Relaxed crystal structures

Ti2Ni (I4/mcm), relaxed in r2SCAN:
{"group": "I4/mcm", "cell": {"a": 5.998, "c": 4.902}, "sites": [["Ti", "8h", 0.1608, 0.6608, 0], ["Ni", "4a", 0, 0, 0.25]]}

Ti5Ni11 (Amm2), relaxed in r2SCAN:
{"group": "Amm2", "cell": {"a": 8.351, "b": 5.207, "c": 8.738}, "sites": [["Ti", "4c", 0.2618, 0, 0.006], ["Ti", "2a", 0, 0, 0.3388], ["Ti", "2a", 0, 0, 0.7851], ["Ti", "2b", 0.5, 0, 0.6723], ["Ni", "4c", 0.2497, 0, 0.5057], ["Ni", "8f", 0.2542, 0.2439, 0.2557], ["Ni", "4d", 0, 0.2686, 0.5667], ["Ni", "2b", 0.5, 0, 0.1755], ["Ni", "4e", 0.5, 0.2638, 0.9183]]}

Ti5Ni3 (I4/mcm), relaxed in r2SCAN:
{"group": "I4/mcm", "cell": {"a": 9.747, "c": 4.823}, "sites": [["Ti", "4b", 0, 0.5, 0.25], ["Ti", "16k", 0.0791, 0.2144, 0], ["Ni", "4a", 0, 0, 0.25], ["Ni", "8h", 0.1699, 0.6699, 0]]}

Ti3Ni (I-42m), relaxed in r2SCAN:
{"group": "I-42m", "cell": {"a": 9.726, "c": 5.196}, "sites": [["Ti", "8g", 0.3542, 0, 0.5], ["Ti", "8i", 0.0956, 0.0956, 0.2668], ["Ti", "8i", 0.2912, 0.2912, 0.2438], ["Ni", "8f", 0.2901, 0, 0]]}

Ti5Ni3 (P63/mcm), relaxed in r2SCAN:
{"group": "P6_3/mcm", "cell": {"a": 7.475, "c": 4.75}, "sites": [["Ti", "4d", "1/3", "2/3", 0], ["Ti", "6g", 0.2459, 0, 0.25], ["Ni", "6g", 0.5945, 0, 0.25]]}

Ti5Ni4 (P63/mcm), relaxed in r2SCAN:
{"group": "P6_3/mcm", "cell": {"a": 7.778, "c": 4.786}, "sites": [["Ti", "4d", "1/3", "2/3", 0], ["Ti", "6g", 0.2825, 0, 0.25], ["Ni", "6g", 0.5941, 0, 0.25], ["Ni", "2b", 0, 0, 0]]}
